Relaxed structures: Fm-3m BaF2(110) on Pnma GaO2H(100)

1 cell of BaF2(110) on 2 of GaO2H(100), with [1-10] along [001]; the film is strained by +2.9% and −3.6% in the plane and +0.6% along its normal. The learned potential PET-MAD placed the film on the substrate, for up to three pairs of terminations. DFT then relaxed up to 6 Å on each side of the interface, with the rest of the substrate held and the rest of the film rigid, and the same atoms of each slab alone.

The interface (9 Ba, 18 F, 16 Ga, 16 H and 32 O atoms), relaxed in r2SCAN+rVV10:
91
Lattice="0 4.4792 0 -5.936 0 0 0 0 51.84" pbc="T T F"
O -5.193 0.598 6.691
O -2.225 0.598 6.691
H -5.193 1.562 6.859
H -2.225 1.562 6.859
Ga -3.711 4.251 7.685
Ga -0.743 4.251 7.685
O -5.195 3.043 8.065
O -2.227 3.043 8.065
O -3.712 0.855 9.242
O -0.744 0.855 9.242
Ga -5.196 1.997 9.685
Ga -2.228 1.997 9.685
H -3.711 4.064 10.217
H -0.743 4.064 10.217
O -3.709 3.116 10.543
O -0.742 3.116 10.543
O -5.194 1.352 11.646
O -2.226 1.352 11.646
H -5.194 0.406 11.993
H -2.226 0.406 11.993
Ga -3.71 2.479 12.496
Ga -0.742 2.479 12.496
O -5.194 3.614 12.987
O -2.226 3.614 12.987
O -3.71 1.375 14.09
O -0.742 1.375 14.09
Ga -5.194 0.24 14.581
Ga -2.226 0.24 14.581
H -3.71 2.646 15.084
H -0.742 2.646 15.084
O -3.71 3.592 15.431
O -0.742 3.592 15.431
O -5.194 0.887 16.527
O -2.226 0.887 16.527
H -5.194 1.833 16.875
H -2.226 1.833 16.875
Ga -3.71 4.239 17.377
Ga -0.742 4.239 17.377
O -5.194 3.105 17.868
O -2.226 3.105 17.868
O -3.71 0.865 18.971
O -0.742 0.865 18.971
Ga -5.194 2 19.463
Ga -2.226 2 19.463
H -3.71 4.073 19.965
H -0.742 4.073 19.965
O -3.71 3.127 20.312
O -0.742 3.127 20.312
O -5.194 1.357 21.404
O -2.226 1.356 21.411
H -5.194 0.404 21.701
H -2.226 0.41 21.739
Ga -3.704 2.469 22.276
Ga -0.749 2.47 22.276
O -5.194 3.6 22.707
O -2.226 3.611 22.738
O -3.709 1.401 23.873
O -0.745 1.401 23.872
Ga -5.195 0.22 24.234
Ga -2.227 0.216 24.309
H -3.699 2.874 25.166
H -0.756 2.874 25.167
O -3.727 3.848 25.26
O -0.727 3.848 25.261
F -3.785 1.635 27.568
F -0.667 1.635 27.568
Ba -5.194 3.873 27.772
Ba -2.226 1.625 29.716
F -3.683 3.864 29.832
F -0.769 3.864 29.832
F -3.718 1.618 31.966
F -0.734 1.619 31.966
Ba -5.194 3.858 32.014
Ba -2.226 1.617 34.175
F -3.696 3.856 34.175
F -0.757 3.858 34.175
F -3.724 1.618 36.365
F -0.728 1.616 36.364
Ba -5.194 3.857 36.364
Ba -2.226 1.617 38.554
F -3.696 3.856 38.554
F -0.757 3.858 38.554
Ba -5.193 3.856 40.732
F -3.716 1.615 40.762
F -0.731 1.615 40.761
F -3.709 3.853 42.945
F -0.741 3.853 42.946
Ba -2.225 1.613 43.006
Ba -5.194 3.848 45.011
F -3.816 1.609 45.076
F -0.632 1.608 45.075

The strained slab of Fm-3m BaF2(110) alone (9 Ba and 18 F atoms), relaxed in r2SCAN+rVV10:
27
Lattice="0 4.4792 0 -5.936 0 0 0 0 30.72" pbc="T T F"
F -3.805 1.572 6.662
F -0.645 1.572 6.663
Ba -5.193 3.813 6.71
Ba -2.225 1.574 8.731
F -3.709 3.813 8.785
F -0.741 3.813 8.784
F -3.721 1.575 10.974
F -0.73 1.575 10.974
Ba -5.194 3.813 10.996
Ba -2.226 1.576 13.172
F -3.696 3.815 13.172
F -0.757 3.817 13.172
F -3.725 1.577 15.362
F -0.728 1.575 15.361
Ba -5.194 3.816 15.362
Ba -2.226 1.576 17.551
F -3.696 3.815 17.551
F -0.757 3.817 17.551
Ba -5.194 3.815 19.729
F -3.717 1.574 19.759
F -0.731 1.574 19.758
F -3.71 3.812 21.942
F -0.742 3.812 21.943
Ba -2.226 1.572 22.003
Ba -5.194 3.807 24.008
F -3.817 1.568 24.073
F -0.633 1.567 24.072
